Relaxed structures from a DFT study of an O vacancy near the interface of orthorhombic Hf0.5Zr0.5O2(100) on amorphous SiO2

They can include metastable forms and reference structures, such as a clean host or a free molecule. Learned potentials proposed many of the starting structures, and made any amorphous part.

A periodic cell (Hf25O173Si37Zr25), relaxed in r2SCAN:
260
Lattice="11.3069 0 0 0.0483 11.343 0 0 0 25.8547" pbc="T T T"
O 9.679 8.002 0.026
O 11.218 10.274 0.032
O 6.726 1.073 0.134
O 9.293 1.853 0.201
O 2.855 6.012 0.155
O 4.941 7.658 0.237
O 0.326 6.776 0.324
O 7.257 8.831 0.252
O 4.857 4.099 0.414
O 2.472 10.941 0.385
Zr 2.446 1.861 0.909
Zr 9.107 4.114 0.927
Hf 1.082 4.961 0.905
Hf 3.571 9.313 1.071
Zr 11.308 8.613 1.188
Zr 6.848 10.704 1.248
Zr 4.647 5.84 1.273
Hf 10.472 0.623 1.41
Hf 5.93 2.774 1.356
Hf 8.236 7.408 1.417
O 8.814 10.733 1.728
O 4.268 1.585 1.756
O 10.916 3.678 1.807
O 6.594 6.195 1.861
O 1.873 8.449 1.891
O 0.96 1.105 2.447
O 7.713 3.326 2.419
O 2.046 3.44 2.419
O 5.355 10.096 2.407
O 8.909 5.621 2.595
O 9.936 7.934 2.571
O 6.51 1.036 2.734
O 3.263 5.606 2.689
O 4.175 7.949 2.688
O 11.058 10.252 2.688
O 0.731 6.129 2.95
O 5.318 4.009 3.02
O 7.509 8.669 2.989
O 3.038 10.728 3.036
O 9.804 1.627 3.09
Zr 4.624 0.518 3.612
Zr 0.294 2.864 3.598
Zr 2.437 7.337 3.625
Zr 7.076 5.126 3.654
Zr 9.297 9.706 3.728
Hf 7.976 1.826 4.014
Hf 3.459 4.092 4.026
Hf 10.333 6.31 4.021
Hf 5.674 8.605 3.977
Hf 1.282 10.904 3.978
O 3.52 2 4.452
O 10.36 4.248 4.512
O 5.852 6.544 4.489
O 1.281 8.812 4.518
O 8.119 11.114 4.526
O 0.541 1.301 5.026
O 5.097 10.356 5.037
O 7.332 3.569 5.059
O 9.606 8.107 5.071
O 1.713 3.576 5.245
O 2.788 5.834 5.15
O 8.499 5.845 5.245
O 6.208 1.316 5.333
O 3.984 8.103 5.312
O 10.749 10.398 5.285
O 4.717 4.273 5.729
O 0.222 6.535 5.737
O 6.997 8.826 5.702
O 2.508 11.098 5.732
O 9.205 2.027 5.758
Zr 2.345 1.819 6.293
Zr 9.152 4.095 6.304
Zr 4.605 6.365 6.305
Zr 0.117 8.65 6.286
Zr 6.886 10.91 6.297
Hf 10.411 0.652 6.616
Hf 8.163 7.444 6.611
Hf 3.686 9.707 6.641
Hf 5.896 2.895 6.661
Hf 1.415 5.156 6.678
O 4.174 1.754 7.202
O 11 4.003 7.178
O 6.453 6.269 7.151
O 1.965 8.586 7.177
O 8.72 10.852 7.186
O 0.867 1.159 7.602
O 7.655 3.452 7.709
O 3.192 5.694 7.745
O 9.933 7.969 7.653
O 5.436 10.265 7.667
O 8.813 5.705 7.87
O 4.325 8.018 7.945
O 11.081 10.242 7.858
O 6.576 1.175 7.97
O 2.061 3.422 7.976
O 9.824 1.773 8.426
O 5.266 3.977 8.445
O 0.808 6.285 8.382
O 7.556 8.594 8.384
O 3.102 10.852 8.424
Zr 6.951 5.237 8.93
Zr 2.55 7.476 8.943
Zr 9.265 9.773 8.904
Zr 4.794 0.686 8.978
Zr 0.247 2.898 8.965
Hf 10.269 6.426 9.179
Hf 1.26 10.83 9.195
Hf 7.987 1.943 9.331
Hf 5.745 8.735 9.342
Hf 3.461 4.113 9.417
O 1.221 8.774 9.715
O 10.365 4.369 9.833
O 5.804 6.67 9.814
O 8.327 11.295 9.994
O 0.739 1.249 10.12
O 3.642 2.033 10.121
O 9.647 8.157 10.225
O 5.251 10.507 10.25
O 2.772 5.899 10.328
O 7.364 3.707 10.375
O 8.455 5.969 10.412
O 10.743 10.4 10.423
O 6.238 1.492 10.585
O 1.667 3.584 10.664
O 3.963 8.282 10.661
O 9.214 2.202 11.14
O 4.769 4.46 11.081
O 11.299 6.56 11.097
O 7.11 9.002 11.083
O 2.234 10.839 11.175
Zr 9.095 4.247 11.498
Zr 0.16 8.678 11.526
Zr 2.226 1.552 11.589
Zr 4.476 6.537 11.579
Hf 10.005 0.41 11.733
Hf 8.304 7.514 11.731
Zr 6.767 11.019 11.693
Hf 1.251 5.267 11.904
Hf 5.871 3.023 12.042
O 1.848 8.277 12.35
O 6.45 6.838 12.356
O 10.89 3.968 12.534
O 0.293 1.466 12.626
Hf 3.307 9.663 12.558
O 8.477 11.146 12.66
O 3.005 5.837 12.883
O 9.727 8.26 12.947
O 3.456 0.679 13.026
O 8.707 5.804 12.996
O 10.979 10.32 13.042
O 6.067 1.248 13.062
O 7.432 3.75 13.127
O 5.278 10.324 13.187
O 1.913 3.22 13.327
Si 0.298 2.849 13.458
O 4.458 3.267 13.486
O 4.529 7.73 13.468
O 0.807 5.771 13.836
Si 4.871 0.472 13.874
Si 6.004 7.26 13.901
Si 7.753 5.044 14.102
Si 10.277 9.305 14.114
Si 2.28 6.061 14.401
O 2.563 9.804 14.367
Si 3.208 3.4 14.492
O 6.383 5.812 14.593
O 6.982 8.323 14.61
O 10.959 2.642 14.869
O 0.178 8.61 14.897
O 2.969 4.834 15.196
O 9.096 9.679 15.166
O 2.416 7.356 15.334
Si 1.724 8.827 15.348
O 4.92 0.757 15.434
O 8.651 4.787 15.404
O 2.801 2.246 15.52
Si 8.06 8.601 15.824
O 0.517 0.383 16.096
O 8.973 7.278 16.093
Si 11.041 1.775 16.242
O 4.871 3.108 16.482
O 9.488 1.517 16.615
Si 3.926 1.6 16.59
Si 9.225 5.746 16.594
O 1.638 9.441 16.848
O 3.065 0.205 16.943
O 10.694 5.159 16.973
O 7.388 3.113 17.101
O 7.227 9.107 17.119
Si 1.637 11.039 17.146
O 0.455 2.759 17.305
Si 5.92 3.601 17.593
Si 8.567 2.238 17.739
O 5.986 5.207 17.945
O 8.512 5.628 18.014
Si 10.942 3.941 18.053
O 1.061 0.101 18.627
O 7.858 1.106 18.631
O 9.573 3.218 18.569
Si 6.803 8.947 18.706
Si 7.175 5.857 18.859
O 5.571 2.873 19
Si 4.202 1.958 19.087
O 7.128 7.435 19.12
O 5.233 9.08 19.131
O 0.479 4.428 19.311
O 7.666 10.007 19.57
O 1.159 6.951 19.674
O 9.972 11.306 19.651
Si 8.332 0.099 19.787
O 4.626 0.602 19.92
Si 0.216 10.991 19.884
O 0.371 9.4 19.982
O 3.257 2.708 20.262
O 7.334 5.142 20.287
Si 1.062 5.483 20.349
O 2.921 8.803 20.432
Si 1.385 8.301 20.537
Si 4.532 8.853 20.593
O 2.541 5.122 20.844
O 0.636 0.394 21.233
O 7.971 0.758 21.214
O 4.988 4.425 21.185
Si 3.485 3.916 21.325
O 5.072 7.521 21.352
Si 4.57 0.276 21.502
Si 6.517 4.64 21.578
O 4.954 10.045 21.604
O 0.13 5.557 21.678
O 3.116 0.521 22.129
O 7.215 3.263 22.055
O 0.913 8.023 22.07
O 5.646 1.153 22.347
Si 7.178 1.666 22.278
Si 1.568 0.658 22.509
O 6.477 5.793 22.736
Si 0.394 6.678 22.82
O 3.257 3.664 22.93
Si 5.428 7.03 22.857
O 1.277 2.12 23.149
O 7.964 1.448 23.695
O 4.087 6.663 23.676
O 10.353 6.796 23.697
O 6.148 8.217 23.733
O 1.29 10.907 23.678
O 1.584 6.296 23.834
Si 2.438 2.846 24.059
Si 2.814 6.964 24.662
O 3.267 1.74 24.895
Si 7.899 1.911 25.215
O 2.664 8.49 25.181
Si 5.877 8.674 25.241
Si 10.173 6.455 25.278
Si 1.173 11.104 25.256
O 1.849 3.597 25.438
O 10.671 4.8 25.502
O 7.43 3.413 25.63
O 5.214 10.104 25.631
O 0.606 1.227 25.778
O 8.632 5.907 25.834

A periodic cell (Hf25O173Si37Zr25, charge +1, net moment 1 μB), relaxed in r2SCAN:
260
Lattice="11.3069 0 0 0.0483 11.343 0 0 0 25.8547" pbc="T T T"
O 9.676 7.985 0.018
O 11.193 10.256 0.04
O 6.724 1.059 0.158
O 2.857 6.001 0.153
O 4.938 7.641 0.228
O 9.301 1.872 0.278
O 0.337 6.775 0.306
O 7.257 8.831 0.251
O 4.86 4.1 0.401
O 2.45 10.922 0.394
Zr 9.103 4.115 0.948
Hf 1.082 4.969 0.943
Zr 2.417 1.841 0.95
Hf 3.56 9.302 1.076
Zr 11.293 8.594 1.2
Zr 4.637 5.829 1.289
Zr 6.833 10.686 1.274
Hf 10.462 0.606 1.438
Hf 5.906 2.771 1.361
Hf 8.221 7.394 1.408
O 8.798 10.733 1.741
O 4.247 1.584 1.77
O 10.911 3.681 1.823
O 6.586 6.189 1.858
O 1.864 8.437 1.879
O 7.686 3.316 2.429
O 2.026 3.414 2.435
O 5.318 10.083 2.406
O 0.94 1.089 2.46
O 8.892 5.607 2.587
O 9.906 7.924 2.569
O 6.483 1.02 2.747
O 3.207 5.586 2.665
O 4.163 7.916 2.667
O 11.039 10.233 2.692
O 0.697 6.125 2.93
O 5.286 4.023 3.004
O 7.482 8.676 2.969
O 3.014 10.715 3.036
O 9.787 1.615 3.11
Zr 4.598 0.508 3.623
Zr 0.263 2.854 3.617
Zr 2.424 7.329 3.623
Zr 7.057 5.115 3.653
Zr 9.271 9.698 3.728
Hf 7.949 1.815 4.022
Hf 3.43 4.081 4.022
Hf 10.306 6.302 4.018
Hf 5.65 8.592 3.968
Hf 1.259 10.886 3.986
O 3.494 1.989 4.456
O 10.333 4.241 4.515
O 5.824 6.533 4.473
O 1.244 8.796 4.502
O 8.094 11.103 4.53
O 0.511 1.287 5.037
O 5.07 10.342 5.04
O 7.299 3.56 5.066
O 2.757 5.818 5.13
O 9.575 8.097 5.068
O 1.681 3.56 5.237
O 8.472 5.835 5.228
O 6.185 1.301 5.342
O 3.946 8.087 5.273
O 10.717 10.388 5.281
O 4.689 4.256 5.719
O 0.187 6.525 5.723
O 6.967 8.815 5.685
O 2.478 11.085 5.724
O 9.17 2.02 5.764
Zr 2.315 1.807 6.292
Zr 9.114 4.089 6.303
Zr 4.583 6.351 6.288
Zr 0.083 8.636 6.277
Zr 6.861 10.896 6.296
Hf 10.373 0.641 6.615
Hf 8.133 7.434 6.598
Hf 3.661 9.687 6.622
Hf 5.866 2.886 6.668
Hf 1.371 5.141 6.662
O 6.439 6.242 7.117
O 1.936 8.563 7.137
O 4.147 1.745 7.195
O 10.957 3.98 7.169
O 8.688 10.843 7.184
O 0.832 1.141 7.612
O 7.633 3.445 7.731
O 3.154 5.665 7.707
O 9.9 7.969 7.663
O 5.415 10.243 7.68
O 11.047 10.228 7.841
O 2.002 3.404 7.949
O 8.793 5.702 7.857
O 4.29 7.992 7.883
O 6.538 1.169 7.993
O 7.526 8.575 8.348
O 9.773 1.765 8.437
O 5.249 3.972 8.43
O 0.759 6.277 8.354
O 3.073 10.829 8.384
Zr 6.954 5.239 8.92
Zr 2.511 7.445 8.886
Zr 9.231 9.757 8.899
Zr 4.754 0.651 8.975
Zr 0.182 2.906 8.96
Hf 1.225 10.854 9.149
Hf 10.217 6.451 9.195
Hf 3.433 4.065 9.349
Hf 5.716 8.721 9.303
Hf 7.94 1.948 9.356
O 5.706 6.629 9.7
O 1.228 8.793 9.668
O 10.318 4.385 9.832
O 3.538 1.992 9.993
O 8.291 11.295 9.988
O 0.633 1.238 10.131
O 2.743 5.847 10.275
O 9.62 8.188 10.274
O 5.149 10.472 10.293
O 7.309 3.725 10.425
O 8.423 6.013 10.425
O 10.729 10.408 10.386
O 6.195 1.474 10.645
O 1.61 3.571 10.643
O 3.899 8.22 10.568
O 0.03 6.59 11.032
O 7.032 8.966 10.979
O 4.674 4.319 11.066
O 2.277 10.869 11.122
O 9.173 2.231 11.161
Zr 2.193 1.587 11.52
Zr 9.05 4.31 11.504
Zr 4.486 6.42 11.468
Zr 0.168 8.702 11.463
Hf 10.016 0.448 11.682
Zr 6.776 10.987 11.693
Hf 1.251 5.297 11.855
Hf 8.275 7.596 11.872
Hf 5.916 3.062 12.115
O 6.425 6.423 12.177
O 1.855 8.293 12.34
Hf 3.413 9.55 12.252
O 10.879 4.037 12.519
O 0.279 1.517 12.643
O 8.505 11.114 12.619
O 3.022 5.837 12.85
O 3.506 1.026 12.96
O 8.806 5.841 13.023
O 9.941 8.223 12.96
O 11.03 10.384 12.987
O 5.198 10.409 13.1
O 6.12 1.291 13.163
O 7.462 3.837 13.236
O 4.645 7.774 13.203
O 1.902 3.315 13.284
Si 0.288 2.919 13.415
O 4.55 3.448 13.597
Si 6.135 7.278 13.595
O 7.333 8.319 13.594
Si 4.817 0.525 13.785
O 0.808 5.9 13.791
Si 10.401 9.341 14.055
Si 7.82 5.175 14.151
O 2.767 9.928 14.152
Si 2.292 6.146 14.331
Si 3.175 3.538 14.393
O 6.508 6.051 14.641
O 11.017 2.753 14.875
O 0.351 8.842 14.944
Si 1.964 8.966 15.127
O 2.895 4.911 15.195
O 2.568 7.473 15.197
O 9.262 9.699 15.192
O 4.766 0.68 15.415
O 2.853 2.364 15.475
O 8.701 4.965 15.495
O 0.476 0.391 15.948
Si 11.062 1.84 16.19
Si 4.104 1.845 16.354
O 9.474 7.353 16.407
O 5.046 3.171 16.521
O 9.537 1.532 16.614
Si 9.047 8.895 16.575
Si 9.394 5.748 16.73
O 2.005 9.622 16.68
O 10.804 5.035 17.081
Si 0.926 10.698 17.099
O 0.543 2.659 17.328
O 7.498 3.089 17.267
O 7.657 9.145 17.382
Si 6.037 3.588 17.726
Si 8.676 2.17 17.834
O 3.662 1.395 17.858
Si 11.068 3.825 18.146
O 6.089 5.161 18.136
O 8.623 5.599 18.122
O 0.902 0.041 18.527
O 8.002 0.967 18.662
O 9.708 3.095 18.686
Si 6.984 8.911 18.899
O 5.572 2.738 19.019
Si 7.314 5.813 19.011
O 5.382 9.037 19.187
Si 4.26 1.845 19.325
O 7.281 7.391 19.288
O 0.639 4.298 19.379
O 1.252 6.868 19.679
Si 8.406 0.068 19.937
O 0.525 9.338 19.924
O 7.73 9.973 19.857
O 10.038 11.205 19.878
Si 0.286 10.916 19.961
O 4.722 0.52 20.103
O 3.292 2.652 20.359
O 7.458 5.065 20.423
Si 1.152 5.415 20.396
O 3.026 8.719 20.432
Si 1.491 8.216 20.545
Si 4.632 8.769 20.631
O 2.631 5.087 20.914
O 0.886 0.358 21.181
O 5.078 4.333 21.197
O 8.046 0.854 21.273
Si 3.563 3.887 21.419
O 5.16 7.423 21.358
Si 4.675 0.157 21.689
Si 6.577 4.597 21.696
O 0.175 5.518 21.682
O 5.026 9.925 21.697
O 0.946 7.984 22.052
O 7.232 3.231 22.231
O 3.231 0.44 22.294
Si 7.253 1.637 22.42
O 5.757 1.032 22.506
Si 1.666 0.632 22.57
O 6.49 5.748 22.832
Si 0.412 6.646 22.831
Si 5.455 6.999 22.904
O 3.351 3.645 23.009
O 1.361 2.117 23.131
O 4.084 6.654 23.666
O 10.364 6.773 23.686
O 6.163 8.204 23.745
O 1.257 10.896 23.691
O 8.082 1.382 23.785
O 1.606 6.27 23.828
Si 2.478 2.835 24.119
Si 2.82 6.955 24.672
O 3.278 1.71 24.939
O 2.667 8.485 25.163
Si 7.92 1.895 25.286
Si 10.175 6.442 25.279
Si 5.874 8.668 25.253
Si 1.147 11.088 25.279
O 1.855 3.583 25.468
O 10.674 4.795 25.519
O 7.429 3.399 25.637
O 5.205 10.096 25.631
O 0.588 1.216 25.782
O 8.627 5.895 25.822

A periodic cell (Hf25O173Si37Zr25, charge +2), relaxed in r2SCAN:
260
Lattice="11.3069 0 0 0.0483 11.343 0 0 0 25.8547" pbc="T T T"
O 9.675 7.984 0.044
O 6.707 1.046 0.128
O 11.209 10.242 0.083
O 9.288 1.813 0.187
O 2.847 5.994 0.159
O 4.936 7.614 0.232
O 7.257 8.801 0.248
O 0.323 6.762 0.315
O 4.867 4.087 0.382
O 2.481 10.928 0.422
Zr 2.431 1.845 0.933
Zr 9.095 4.094 0.902
Hf 1.07 4.948 0.895
Hf 3.584 9.296 1.076
Zr 11.299 8.575 1.227
Zr 6.84 10.672 1.237
Hf 5.92 2.754 1.333
Zr 4.641 5.806 1.28
Hf 10.455 0.602 1.42
Hf 8.226 7.388 1.423
O 8.799 10.721 1.736
O 4.256 1.585 1.76
O 10.902 3.668 1.791
O 6.582 6.188 1.862
O 1.879 8.443 1.887
O 7.693 3.316 2.393
O 2.029 3.43 2.409
O 5.332 10.087 2.384
O 0.946 1.094 2.453
O 8.898 5.603 2.589
O 9.91 7.922 2.591
O 6.499 1.02 2.726
O 3.233 5.598 2.681
O 4.173 7.933 2.691
O 11.041 10.239 2.706
O 0.709 6.139 2.938
O 5.297 4.019 2.99
O 7.49 8.671 2.982
O 9.789 1.624 3.087
O 3.03 10.723 3.054
Zr 4.614 0.515 3.608
Zr 0.273 2.859 3.59
Zr 7.062 5.119 3.639
Zr 2.427 7.332 3.619
Zr 9.276 9.703 3.73
Hf 7.957 1.821 3.998
Hf 3.444 4.088 4.015
Hf 10.316 6.303 4.017
Hf 5.664 8.598 3.972
Hf 1.271 10.899 3.98
O 3.507 1.999 4.448
O 10.345 4.244 4.506
O 5.846 6.541 4.491
O 1.27 8.807 4.517
O 8.109 11.118 4.529
O 0.525 1.302 5.027
O 7.316 3.566 5.046
O 5.089 10.351 5.031
O 2.777 5.832 5.143
O 9.594 8.105 5.08
O 1.696 3.577 5.231
O 8.482 5.845 5.245
O 6.192 1.317 5.325
O 3.978 8.098 5.319
O 10.732 10.397 5.287
O 4.708 4.276 5.714
O 0.204 6.537 5.733
O 6.993 8.831 5.703
O 2.492 11.099 5.737
O 9.186 2.032 5.75
Zr 2.335 1.822 6.278
Zr 9.134 4.094 6.288
Zr 4.602 6.359 6.289
Zr 0.104 8.65 6.272
Zr 6.875 10.913 6.284
Hf 10.395 0.659 6.597
Hf 5.885 2.899 6.646
Hf 8.159 7.449 6.602
Hf 3.677 9.707 6.631
Hf 1.401 5.159 6.654
O 4.168 1.766 7.189
O 10.982 4.013 7.164
O 6.442 6.297 7.156
O 1.951 8.588 7.17
O 8.706 10.864 7.189
O 0.85 1.168 7.601
O 7.641 3.468 7.708
O 3.176 5.702 7.734
O 9.92 7.986 7.671
O 5.429 10.268 7.662
O 11.066 10.248 7.847
O 2.044 3.435 7.948
O 8.802 5.721 7.876
O 6.562 1.19 7.971
O 4.306 8.032 7.969
O 9.8 1.795 8.412
O 5.262 4.016 8.426
O 0.792 6.293 8.378
O 7.553 8.607 8.399
O 3.092 10.865 8.408
Zr 0.217 2.935 8.933
Zr 6.95 5.259 8.915
Zr 2.519 7.478 8.919
Zr 9.256 9.793 8.893
Zr 4.778 0.684 8.953
Hf 1.238 10.868 9.149
Hf 10.253 6.461 9.179
Hf 7.976 1.967 9.313
Hf 5.749 8.737 9.328
Hf 3.45 4.146 9.361
O 1.24 8.812 9.719
O 10.343 4.403 9.82
O 5.789 6.678 9.816
O 3.605 2.065 10.026
O 8.309 11.317 9.986
O 0.674 1.273 10.112
O 5.248 10.503 10.246
O 2.786 5.922 10.329
O 9.647 8.203 10.268
O 7.348 3.733 10.382
O 8.451 6.022 10.441
O 10.741 10.435 10.414
O 6.218 1.507 10.598
O 1.631 3.631 10.618
O 3.976 8.285 10.71
O 9.219 2.238 11.13
O 4.752 4.439 11.075
O 11.305 6.612 11.076
O 7.133 9.006 11.13
O 2.253 10.902 11.113
Zr 2.202 1.645 11.482
Zr 9.093 4.286 11.48
Zr 0.153 8.732 11.514
Zr 4.537 6.509 11.58
Hf 10.04 0.466 11.721
Zr 6.825 11.03 11.654
Hf 8.373 7.554 11.803
Hf 1.265 5.344 11.886
Hf 5.908 3.048 12.021
Hf 3.335 9.645 12.3
O 6.517 6.786 12.358
O 1.837 8.329 12.377
O 10.882 4.061 12.546
O 0.313 1.545 12.642
O 8.513 11.184 12.651
O 3.507 0.944 12.889
O 3.009 5.908 12.876
O 8.772 5.827 13.032
O 11.013 10.383 13.039
O 6.105 1.282 13.118
O 7.478 3.767 13.115
O 9.879 8.257 13.054
O 5.235 10.351 13.053
O 1.913 3.401 13.216
Si 0.315 2.943 13.426
O 4.549 3.457 13.532
O 4.599 7.676 13.487
Si 4.827 0.47 13.699
O 0.811 5.968 13.815
Si 6.074 7.228 13.897
Si 7.821 5.037 14.106
Si 10.399 9.379 14.177
O 2.745 9.991 14.19
Si 3.182 3.645 14.318
Si 2.283 6.268 14.376
O 6.476 5.816 14.648
O 7.072 8.322 14.556
O 11.112 2.753 14.9
O 0.356 9.036 15.13
O 2.925 4.987 15.179
O 9.166 9.667 15.211
O 4.712 0.598 15.33
O 2.799 2.397 15.313
O 2.479 7.576 15.304
Si 1.977 9.13 15.298
O 8.714 4.714 15.408
Si 8.112 8.578 15.809
O 8.992 7.24 16.122
O 0.885 0.63 16.202
Si 4.005 1.783 16.152
Si 11.199 1.912 16.268
O 4.912 3.062 16.47
O 9.67 1.503 16.62
Si 9.21 5.705 16.605
O 2.315 9.897 16.763
O 10.679 5.205 17.084
O 7.245 9.049 17.107
O 7.391 2.919 17.162
Si 1.908 11.341 17.32
O 0.546 2.878 17.374
O 3.309 1.116 17.599
Si 8.673 2.128 17.75
Si 5.943 3.384 17.675
O 8.386 5.474 17.948
Si 10.941 3.98 18.138
O 5.912 4.917 18.177
O 7.987 0.958 18.609
O 9.595 3.168 18.588
Si 6.863 8.848 18.698
O 1.269 0.193 18.781
O 5.355 2.369 18.806
Si 7.149 5.719 18.915
O 7.088 7.306 19.066
Si 3.997 1.647 19.235
O 5.314 9.04 19.184
O 0.443 4.396 19.428
O 7.798 9.86 19.558
O 10.098 11.223 19.624
O 1.25 6.885 19.699
O 0.546 9.358 19.847
Si 8.5 11.302 19.785
Si 0.327 10.933 19.936
O 4.343 0.288 19.973
O 3.118 2.572 20.216
O 7.369 5.076 20.364
Si 1.114 5.442 20.413
Si 1.463 8.244 20.542
O 3.012 8.705 20.484
Si 4.621 8.723 20.636
O 2.611 5.019 20.816
O 5.047 4.093 21.059
O 8.065 0.621 21.201
O 0.691 0.278 21.312
Si 3.497 3.787 21.311
O 5.161 7.373 21.349
Si 4.555 0.082 21.601
Si 6.52 4.474 21.599
O 0.197 5.545 21.735
O 5.028 9.886 21.698
O 7.287 3.121 22.022
O 0.88 8.046 22.043
O 5.689 1.055 22.201
O 3.153 0.401 22.275
Si 7.243 1.527 22.255
Si 1.588 0.569 22.61
O 6.361 5.573 22.779
Si 0.388 6.71 22.846
O 3.291 3.563 22.902
Si 5.435 6.908 22.891
O 1.303 2.059 23.163
O 7.95 1.315 23.7
O 4.058 6.631 23.666
O 10.336 6.815 23.696
O 1.273 10.823 23.746
O 1.58 6.336 23.844
O 6.197 8.073 23.75
Si 2.453 2.802 24.081
Si 2.816 6.965 24.685
O 3.286 1.713 24.919
Si 7.894 1.859 25.205
O 2.682 8.493 25.183
Si 5.886 8.613 25.235
Si 10.161 6.449 25.278
Si 1.168 11.06 25.319
O 1.848 3.581 25.422
O 10.662 4.793 25.483
O 7.436 3.372 25.58
O 5.221 10.053 25.588
O 0.604 1.198 25.788
O 8.618 5.893 25.824
